Relaxed structures: amorphous Sc0.5Sn0.5O1.07N0.46 on 4H-SiC

The learned potential PET-MAD made the insulator by melting and quenching. DFT then relaxed each cell, the stacks only partly.

A cell of the glass alone (N20O47Sc22Sn22), relaxed in r2SCAN:
111
Lattice="11.5807 -0.0412 0.0539 -0.0412 12.1687 0.1182 0.0539 0.1182 12.0994" pbc="T T T"
O 6.713 7.245 0.352
N 3.666 6.971 0.519
Sc 5.484 5.749 0.829
N 4.502 1.188 1.007
O 9.625 1.164 1.126
N 0.213 6.377 1.12
N 4.898 9.898 1.096
Sn 2.139 5.805 1.181
O 7.574 10.218 1.182
Sc 9.493 10.997 1.431
O 4.85 3.767 1.497
Sc 2.789 2.909 1.657
Sn 3.403 8.618 1.712
N 1.581 9.563 1.701
O -0.025 11.64 1.774
Sn 0.259 8.044 2.409
O 10.144 9.121 2.358
O 1.211 2.1 2.53
Sc 10.889 1.158 2.678
Sn 6.231 9.837 2.675
O 2.569 4.652 2.755
O 6.415 5.435 2.767
Sn 4.779 0.748 3.076
N 4.637 8.382 3.42
Sc 1.285 10.978 3.364
O 9.114 11.471 3.388
Sn 5.404 3.829 3.487
N 1.905 7.331 3.506
O 6.181 11.604 3.639
O 6.348 2.054 3.744
O 3.75 2.542 3.659
N 3.016 12.013 3.77
N 7.374 8.665 3.91
Sc 6.171 6.986 4.005
O 9.614 1.696 4.163
Sn 9.141 9.608 4.179
O 0.316 0.236 4.295
Sc 7.972 0.606 4.423
Sn 1.996 1.52 4.413
Sc 2.548 5.598 4.568
O 4.696 5.249 4.812
Sn 3.112 8.578 4.871
O 10.734 8.888 5.042
O 1.648 9.947 5.219
O 0.579 2.599 5.384
O 7.872 10.751 5.544
Sc 10.65 1.062 5.817
Sc 6.274 9.47 5.87
O 4.33 9.947 5.913
O 6.234 7.302 6.012
O 1.812 4.872 6.247
O 2.765 1.089 6.264
N 3.092 7.103 6.264
O 8.535 0.988 6.447
Sc 2.888 11.245 6.534
O 10.428 11.351 6.595
Sn 4.774 6.145 6.817
Sn 11.453 9.594 6.788
Sn 0.747 3.471 7.183
Sc 8.536 11.079 7.402
O 0.341 7.791 7.564
N 9.096 8.199 7.621
Sc 1.719 6.398 7.702
O 1.307 10.646 7.694
O 4.725 4.428 7.821
N 6.685 9.847 7.846
N 10.851 2.113 7.912
Sn 3.908 2.073 7.993
O 11.544 5.12 8.158
N 9.776 9.357 8.197
Sn 8.824 1.938 8.28
Sn 10.233 6.614 8.399
O 7.455 3.246 8.508
O 3.656 11.423 8.505
O 5.483 6.924 8.597
Sn 7.234 8.005 8.557
N 2.007 2.953 8.772
O 8.005 0.124 8.865
Sc 6.336 4.696 9.144
O 7.88 6.063 9.183
Sc 5.357 10.628 9.169
O 2.731 6.171 9.467
Sc 1.841 11.138 9.535
Sn 0.187 2.177 9.826
Sc 3.149 4.248 10.215
O 9.574 1.673 10.28
O 5.086 9.021 10.337
Sn 10.199 9.227 10.331
O 0.862 0.409 10.395
O 4.452 2.695 10.373
Sc 4.252 7.153 10.367
O 7.953 8.564 10.412
N 10.283 7.063 10.462
O 0.619 9.8 10.56
Sn 8.277 0.106 10.866
N 5.073 5.332 10.877
O 6.148 11.462 10.93
Sc 8.122 6.417 11.202
N 11.271 3.474 11.331
N 6.348 4.718 11.299
O 2.817 11.159 11.409
N 9.742 10.895 11.453
Sn 11.042 5.484 11.625
O 7.433 1.811 11.736
Sc 6.616 9.259 11.795
Sn 5.683 2.75 11.952
Sc 9.353 2.825 12.006
O 2.462 4.233 12.141
O 9.116 4.949 12.158
Sc 0.874 11.037 12.178
Sn 4.518 11.711 12.198

A cell of the glass alone (N20O47Sc22Sn22), relaxed in r2SCAN:
111
Lattice="11.3462 0.0104 -0.0605 0.0104 11.5872 -0.0317 -0.0605 -0.0317 11.543" pbc="T T T"
N 2.553 0.835 0.085
N 10.668 8.24 0.242
N 5.422 10.446 0.153
Sc 4.975 8.387 0.333
N 9.318 11.101 0.336
O 0.023 1.663 0.483
Sc 4.377 4.144 0.73
N 5.403 2.238 0.764
O 4.916 6.235 1.089
O 6.807 8.235 1.268
O 8.799 5.928 1.487
N 0.526 10.458 1.501
O 1.489 6.192 1.704
Sn 1.572 0.556 1.841
O 8.411 1.824 1.808
Sc 8.536 3.871 1.803
N 3.599 8.504 2.001
Sc 6.748 6.362 2.129
O 7.247 11.128 2.102
Sn 11.096 8.75 2.184
Sn 9.277 11.555 2.35
Sc 6.432 1.448 2.411
O 10.421 3.699 2.434
O 6.673 4.289 2.566
O 3.594 4.566 2.638
Sc 11.208 5.554 2.697
Sn 3.423 6.609 2.686
O 3.367 0.111 2.82
Sc 7.187 9.287 2.941
O 9.328 9.501 2.922
O 1.51 1.885 3.381
Sn 3.614 9.848 3.513
O 5.086 2.233 3.712
N 10.957 7.4 3.671
O 7.506 7.379 3.802
N 10.323 0.607 3.957
O 5.214 6.262 3.969
Sn 11.037 2.537 4.095
Sn 5.033 4.181 4.051
O 5.547 9.597 4.089
O 7.238 0.852 4.417
O 0.411 4.562 4.407
Sc 3.367 1.539 4.473
O 2.449 6.71 4.516
N 1.992 9.71 4.703
O 9.133 3.394 4.822
Sc 9.242 8.108 4.763
O 8.068 9.956 5.043
O 3.366 3.633 5.281
Sc 0.957 7.982 5.339
O 4.375 11.513 5.396
Sn 6.694 6.489 5.515
Sn 6.301 10.919 5.499
Sc 9.768 11.092 5.541
Sn 7.629 2.387 5.624
N 6.452 4.378 5.628
Sc 2.002 5.117 5.582
O 8.839 6.331 5.825
Sc 10.244 4.811 5.93
O 10.486 9.089 5.969
O 0.077 2.799 6.223
O 2.54 1.135 6.354
O 0.355 6.26 6.353
Sn 2.093 10.748 6.409
O 8.86 0.964 6.847
N 6.09 1.847 6.871
O 0.149 11.251 6.88
N 6.944 7.747 7.075
Sc 1.873 2.752 7.339
O 1.549 8.627 7.361
Sn 5.572 3.77 7.46
N 6.207 10.839 7.557
Sc 4.391 0.724 7.682
O 1.87 4.783 7.722
O 4.716 5.527 7.803
O 9.914 4.99 7.881
Sc 8.645 6.879 7.98
Sc 11.096 9.498 8.027
O 3.238 10.584 8.036
Sc 10.7 1.154 8.143
O 3.806 2.976 8.167
Sc 7.329 0.887 8.334
Sc 0.345 6.144 8.395
O 10.354 7.724 8.539
Sn 6.066 8.976 8.465
O 7.24 3.362 8.696
N 1.085 1.836 8.884
Sn 2.704 8.682 9.087
Sn 3.418 4.932 9.214
O 10.299 11.005 9.252
O 9.667 2.344 9.429
O 5.15 1.158 9.539
Sn 9.006 4.25 9.596
N 2.128 6.658 9.684
N 4.573 8.341 9.697
N 8.051 6.097 9.804
O 7.588 9.249 9.79
O 1.068 9.596 9.799
O 7.54 0.853 10.381
O 5.053 4.302 10.406
Sc 6.332 2.741 10.529
N 10.723 5.327 10.558
Sn 1.432 2.277 10.749
N 2.438 4.084 11.04
Sn 10.961 10.158 11.058
Sn 9.324 6.774 11.212
Sc 9.311 1.579 11.288
Sn 1.226 5.745 11.298
Sn 7.341 10.569 11.283
Sn 4.45 0.567 11.389
O 8.212 3.424 11.359

A cell of the glass alone (N20O47Sc22Sn22), relaxed in r2SCAN:
111
Lattice="11.8698 0.1876 -0.0385 0.1876 11.9245 0.135 -0.0385 0.135 12.1281" pbc="T T T"
O 3.568 6.712 0.292
N 11.357 6.814 0.367
Sn 9.644 5.625 0.509
O 1.852 8.867 0.453
O 4.772 0.574 0.582
Sn 0.655 4.956 0.691
Sc 6.686 11.338 0.922
O 10.46 1.502 0.968
Sc 1.643 10.795 1.044
O 1.753 1.559 1.176
N 7.725 9.444 1.222
O 4.578 8.88 1.302
Sc 8.437 2.191 1.402
O 8.161 0.19 1.489
O 10.883 9.205 1.624
O 9.011 4.096 1.67
Sc 10.209 11.117 1.713
Sc 2.895 7.77 2.025
Sc 3.526 1.018 2.136
O 1.503 6.177 2.141
Sn 0.111 1.702 2.418
Sn 6.248 8.816 2.447
N 0.398 3.826 2.512
O 0.173 11.462 2.543
O 9.953 6.249 2.598
O 2.947 11.115 2.584
Sc 11.574 7.684 2.712
O 6.17 10.902 2.928
O 6.898 6.998 3.12
N 3.483 3.101 3.163
N 7.196 2.101 3.264
Sn 10.319 4.315 3.252
Sn 2.36 4.772 3.426
O 3.748 6.4 3.37
N 1.575 8.546 3.586
N 10.245 2.276 3.678
O 9.596 10.965 3.689
Sn 5.401 2.808 3.949
Sc 7.733 11.921 3.888
O 4.358 0.915 4.066
O 1.073 0.981 4.135
Sc 1.598 10.641 4.074
O 5.179 8.763 4.167
Sc 8.627 6.803 4.34
O 10.463 7.841 4.436
Sn 5.369 6.665 4.528
Sc 10.683 0.478 4.65
O 5.571 4.663 4.719
O 9.027 4.748 4.737
Sc 4.892 10.808 4.672
Sc 8.505 2.689 4.948
O 1.554 5.642 5.044
Sc 9.917 9.526 5.197
O 11.779 10.578 5.214
Sn 2.157 7.554 5.263
O 8.081 8.722 5.305
O 8.73 0.665 5.414
Sn 2.662 1.316 5.443
O 2.995 11.074 5.511
O 6.463 11.541 5.619
O 6.476 2.636 5.88
N 7.046 6.431 5.916
N 4.028 7.242 6.184
O 11.467 0.779 6.556
Sn 6.522 4.559 6.675
Sc 7.092 0.837 6.9
Sn 6.853 8.253 6.893
O 1.57 8.675 6.894
N 4.584 8.348 6.99
O 8.65 2.562 7.082
Sc 0.231 10.401 7.239
O 10.288 9.742 7.275
O 4.649 4.469 7.414
Sn 10.128 1.383 7.825
Sc 4.413 6.403 8.112
N 7.425 9.775 8.146
O 8.495 0.284 8.405
Sn 3.002 9.061 8.36
O 6.366 6.906 8.464
O 6.231 1.713 8.592
O 7.083 4.296 8.78
O 1.464 10.288 8.897
Sc 4.966 3.237 9.001
Sn 9.313 10.285 8.953
O 11.096 11.631 9.041
O 9.959 2.625 9.314
Sc 7.922 2.562 9.39
N 3.199 7.369 9.594
Sn 6.096 9.729 9.636
N 4.155 10.212 9.691
N 3.671 2.034 10.048
N 4.913 4.982 10.193
Sn 6.585 6.103 10.275
Sn 0.815 11.574 10.333
O 0.345 1.665 10.481
N 9.623 9.334 10.713
Sn 4.39 12.092 10.804
Sn 3.181 5.696 10.879
N 6.089 8.164 10.956
O 6.319 11.276 10.972
Sn 2.1 2.22 11.321
Sc 10.409 2.547 11.254
O 8.31 2.52 11.433
N 8.185 6.435 11.458
Sc 3.953 8.583 11.523
N 2.469 11.841 11.505
N 1.965 4.264 11.582
Sn 8.03 8.485 11.717
O 10.867 4.349 11.831
Sc 11.472 8.942 11.919
O 11.712 11.045 11.902

A cell of the glass alone (N20O47Sc22Sn22), relaxed in r2SCAN:
111
Lattice="11.7137 -0.0235 0.001 -0.0235 11.4411 -0.0014 0.001 -0.0014 11.6743" pbc="T T T"
O -0.002 4.42 0.018
O 10.94 11.167 0.136
O 6.711 3.35 0.255
Sc 10.369 6.024 0.284
Sc 10.857 9.212 0.354
Sn 4.99 10.469 0.44
O 3.855 6.459 0.496
N 0.646 7.78 0.58
O 5.692 1 0.81
O 9.143 7.812 0.768
O 6.772 9.629 0.776
Sn 2.429 0.61 0.868
N 8.764 0.685 0.988
O 8.837 4.91 0.982
O 2.267 4.468 1.338
Sc 6.902 5.184 1.335
O 0.863 1.739 1.394
Sn 7.272 1.888 1.592
Sc 10.74 0.893 1.804
Sc 0.542 3.647 1.89
N 3.639 10.839 1.961
Sn 3.668 5.518 2.307
O 10.005 9.604 2.409
Sc 7.895 10.382 2.351
N 10.731 6.115 2.518
Sn 0.744 7.187 2.531
O 10.408 2.825 2.564
O 5.594 6.08 2.643
Sn 9.22 7.58 2.846
O 7.333 3.538 2.91
Sc 9.36 4.504 3.066
O 7.154 0.594 3.194
O 7.468 8.572 3.288
N 4.232 3.746 3.373
N 2.418 6.626 3.446
O 8.013 6.051 3.516
O 11.343 0.361 3.628
O 0.773 8.798 3.812
O 1.004 3.523 3.872
Sc 4.078 11.151 3.982
Sn 6.323 7.13 4.283
Sn 10.859 9.988 4.312
Sn 5.975 3.869 4.401
O 4.64 8.231 4.474
Sc 11.083 2.287 4.568
Sn 2.774 3.041 4.592
N 2.816 1.07 4.7
O 9.982 8.081 4.733
O 10.108 4.224 4.93
Sn 2.55 8.108 4.864
O 8.843 10.444 4.885
Sc 7.574 0.689 5.236
O 5.761 10.997 5.209
O 9.415 1.536 5.324
N 3.061 9.957 5.543
N 5.847 5.511 5.623
O 6.608 2.546 5.716
Sn 8.596 8.79 6.027
O 11.676 10.389 6.116
Sn 1.744 0.142 6.179
N 6.724 8.103 6.195
Sn 5.05 9.439 6.212
N 0.319 1.868 6.443
N 3.103 3.722 6.557
N 2.604 6.978 6.586
Sn 4.039 5.551 6.665
Sn 10.102 4.855 6.767
O 8.938 6.436 7.024
Sc 9.954 1.244 7.217
O 7.852 0.737 7.386
Sn 1.322 3.296 7.485
O 9.395 3.175 7.64
O 9.53 9.305 7.635
Sc 7.262 2.784 7.672
Sc 6.921 6.439 7.772
N 0.122 4.947 7.861
O 11.516 7.749 7.996
Sc 11.47 9.783 8.104
O 5.028 10.086 8.076
N 1.803 11.153 8.141
O 4.96 6.277 8.298
Sn 1.487 6.79 8.307
O 7.222 4.583 8.576
Sc 9.688 7.406 8.823
Sc 6.437 11.401 8.862
N 10.695 0.266 9.03
O 6.271 1.935 9.168
O 7.646 7.683 9.211
O 1.926 8.58 9.354
Sc 3.268 10.195 9.401
N 1.071 2.851 9.531
Sn 0.907 0.756 9.654
Sn 10.979 3.927 9.819
N 9.76 5.584 9.984
N 2.376 5.94 9.953
O 7.86 10.722 10.097
Sc 4.756 5.877 10.313
O 9.988 8.806 10.3
O 4.847 11.41 10.3
O 9.42 2.668 10.41
O 4.351 4.015 10.362
Sc 7.992 4.443 10.449
Sn 9.411 0.556 10.654
Sc 7.946 8.766 10.847
Sc 5.127 2.18 10.876
N 1.894 11.002 10.921
Sc 2.406 3.983 11.001
O 4.006 8.957 11.04
O 6.625 5.87 11.185
Sn 2.405 7.654 11.179
O 3.224 2.166 11.602

A cell of the glass alone (N20O47Sc22Sn22), relaxed in r2SCAN:
111
Lattice="11.3734 0.0254 -0.1011 0.0254 11.3394 0.0031 -0.1011 0.0031 11.6627" pbc="T T T"
O 3.376 5.189 0.027
O 9.791 9.306 0.139
N 3.727 11.186 0.11
Sn 11.316 5.521 0.198
Sn 7.852 5.232 0.383
O 4.539 7.55 0.381
Sc 0.497 8.787 0.522
O 5.407 1.752 0.594
Sc 4.319 3.696 0.832
Sn 1.635 0.796 1.07
O 2.424 8.769 1.244
Sc 9.871 11.162 1.194
O 6.944 3.593 1.305
O 9.731 4.951 1.32
Sc 2.739 6.568 1.363
O 0.392 10.59 1.431
N 11.053 1.858 1.506
O 2.794 2.499 1.492
Sn 8.989 7.916 1.51
O 7.336 9.053 1.558
O 10.962 7.38 1.692
O 7.113 6.41 1.853
Sn 4.568 0.402 2.006
O 1.123 5.282 2.039
Sc 5.642 7.924 2.078
O 7.815 0.887 2.248
O 3.692 4.782 2.574
O 2.691 0.109 2.725
O 9.422 9.959 2.848
O 3.74 7.421 2.948
N 5.272 10.021 2.956
Sn 7.009 2.695 3.085
Sc 2.143 3.613 3.087
Sn 7.359 10.413 3.069
Sc 2.862 9.423 3.183
Sn 10.914 5.928 3.272
O 5.279 1.721 3.42
Sn 10.379 2.428 3.435
O 9.174 6.986 3.396
N 8.64 3.499 3.92
Sc 7.52 5.929 3.972
N 0.976 8.932 3.999
N 5.913 4.387 4.075
O 6.038 7.33 4.134
N 0.194 4.014 4.191
Sc 4.446 5.927 4.156
Sn 10.775 10.085 4.404
N 10.618 0.778 4.702
O 2.873 2.796 4.781
O 7.455 9.728 4.899
Sc 4.887 2.834 5.226
O 3.469 9.084 5.15
Sc 5.446 9.075 5.249
O 0.169 6.453 5.374
N 6.137 4.752 5.503
Sn 1.788 7.87 5.509
O 3.102 6.257 5.631
O 8.571 5.882 5.807
O 6.728 2.133 6.05
Sn 8.091 3.687 5.978
O 9.995 9.144 6.013
Sn 0.245 4.373 6.288
Sc 2.304 1.75 6.511
N 9.94 3.158 6.694
Sn 10.411 1.173 6.756
Sc 9.978 7.157 6.843
Sc 8.174 9.75 6.814
O 6.003 10.353 6.832
O 4.24 1.755 6.88
O 5.483 7.804 6.939
Sc 6.902 6.276 7.087
O 8.625 0.336 7.261
N 0.845 0.361 7.407
N 1.625 3.404 7.443
Sc 5.92 0.939 7.501
Sc 3.753 6.748 7.513
O 1.952 7.93 7.466
O 10.79 5.458 7.72
O 8.206 7.751 7.658
O 7.784 4.478 7.984
O 5.345 5.574 8.448
Sn 5.648 9.368 8.627
Sc 9.707 4.011 8.737
O 10.633 7.794 8.751
O 4.536 11.099 8.895
O 9.882 2.022 9.14
N 2.643 5.858 9.102
N 7.521 9.884 9.176
Sc 8.57 0.329 9.334
Sc 6.387 3.96 9.31
Sn 1.174 7.415 9.327
Sn 0.733 11.005 9.314
Sn 1.945 3.924 9.413
O 10.165 10.455 9.408
N 4.249 8.192 9.487
N 6.414 1.8 9.579
Sc 9.114 8.633 9.81
O 3.693 3.004 10.213
N 1.479 9.327 10.205
Sn 4.382 6.262 10.332
Sn 4.498 1.139 10.351
N -0.003 4.085 10.463
O 8.164 3.812 10.601
N 1.008 1.145 10.75
O 5.887 5.054 11.024
Sn 10.696 2.261 11.051
Sn 3.346 9.254 11.116
N 1.039 6.944 11.337
O 8.61 6.953 11.294
O 8.872 0.95 11.36
Sc 7.26 2.098 11.562

A cell of the glass alone (N20O47Sc22Sn22), relaxed in r2SCAN:
111
Lattice="11.3993 0.2598 -0.3403 0.2598 11.3708 0.0899 -0.3403 0.0899 11.7667" pbc="T T T"
O 10.44 4.457 -0.254
Sn 9.887 2.598 0.398
N 2.289 2.894 0.46
N 5.215 5.307 0.57
O 7.998 4.629 0.765
Sc 9.675 6.164 0.752
O 7.611 7.364 0.753
Sn 4.007 3.748 0.876
Sn 4.618 0.762 1.109
O 9.07 0.832 1.164
Sn 3.334 9.379 1.167
Sc 6.964 9.245 1.382
N 6.522 0.219 1.524
O 11.231 7.186 1.463
Sn 1.306 1.628 1.669
N 5.024 8.568 1.925
N 2.969 11.347 1.897
Sc 6.875 5.84 1.966
N 11 2.84 2.089
O 4.648 2.466 2.317
O 8.965 6.058 2.706
O 8.28 9.445 2.864
Sc 8.434 11.419 3.048
N 2.295 8.763 3.076
O 6.758 4.391 3.435
Sn 0.585 7.604 3.446
Sc 6.269 2.412 3.574
O 8.431 2.386 3.829
O 6.606 7.079 3.784
Sn 4.666 7.892 3.786
O 1.302 1.012 3.852
Sn 10.791 1.938 3.873
Sc 8.939 4.435 3.895
Sn 2.509 10.611 3.946
Sc 8.607 7.664 4.005
N 4.12 6.061 4.282
O 2.34 3.523 4.394
O 3.874 0.142 4.484
N 9.789 0.293 4.573
O 6.876 0.504 4.641
N 10.624 8.316 4.558
O 1.091 6.236 4.815
O 10.644 3.636 4.896
O 5.004 2.414 5.031
Sc 5.964 5.453 5.071
Sc 2.919 1.92 5.224
O 8.707 5.839 5.26
Sn 2.704 5.148 5.391
N 4.962 8.933 5.652
O 8.178 8.867 5.67
Sn 10.045 9.881 5.771
Sn 8.405 1.436 5.874
O 2.052 10.292 5.955
Sc 5.519 11.385 6.008
O 6.969 3.934 6.122
O 1.313 1.744 6.536
Sc 0.089 6.79 6.598
N 4.285 4.646 6.711
Sn 3.214 8.855 6.713
Sn 5.391 2.866 6.955
O 1.241 4.88 7.026
Sn 6.757 8.417 6.959
N 9.374 2.943 7.117
Sc 0.036 3.094 7.14
Sn 8.354 5.074 7.118
N 6.601 6.419 7.119
O 9.107 11.073 7.109
O 1.974 7.465 7.247
O 10.906 8.798 7.226
N 3.999 1.253 7.272
N 6.932 1.468 7.429
O 9.913 6.225 7.706
Sc 2.092 0.385 7.821
O 5.924 10.11 7.758
Sn 5.096 5.643 8.328
O 3.038 9.725 8.535
Sc 7.669 10.904 8.552
O 8.092 8.785 8.657
Sn 8.313 2.375 8.815
O 0.36 0.82 8.893
O 5.635 3.692 8.992
Sn 1.844 5.151 8.966
Sc 10.132 8.117 8.959
O 0.22 3.67 9.238
O 8.311 4.433 9.163
N 3.472 6.446 9.327
Sc 4.328 2.085 9.535
Sc 1.732 8.157 9.526
O 2.828 3.504 9.566
Sc 10.282 5.309 9.679
N 0.499 6.549 9.659
N 8.742 0.511 9.774
O 2.834 0.801 9.762
Sc 4.657 10.386 9.772
O 5.877 0.455 9.886
Sn 10.973 11.492 10.034
O 6.212 6.178 10.081
O 0.058 9.321 10.177
Sc 1.325 2.233 10.287
O 5.355 8.581 10.371
O 9.243 7.007 10.516
Sc 7.394 7.968 10.521
Sc 6.621 4.343 10.921
O 7.775 2.57 10.954
Sn 4.391 6.975 11.097
O 2.68 8.185 11.417
O 7.609 9.842 11.389
Sn 7.314 0.502 11.47
O 4.778 2.452 11.523
N -0.199 1.292 11.677
O 4.263 10.622 11.716
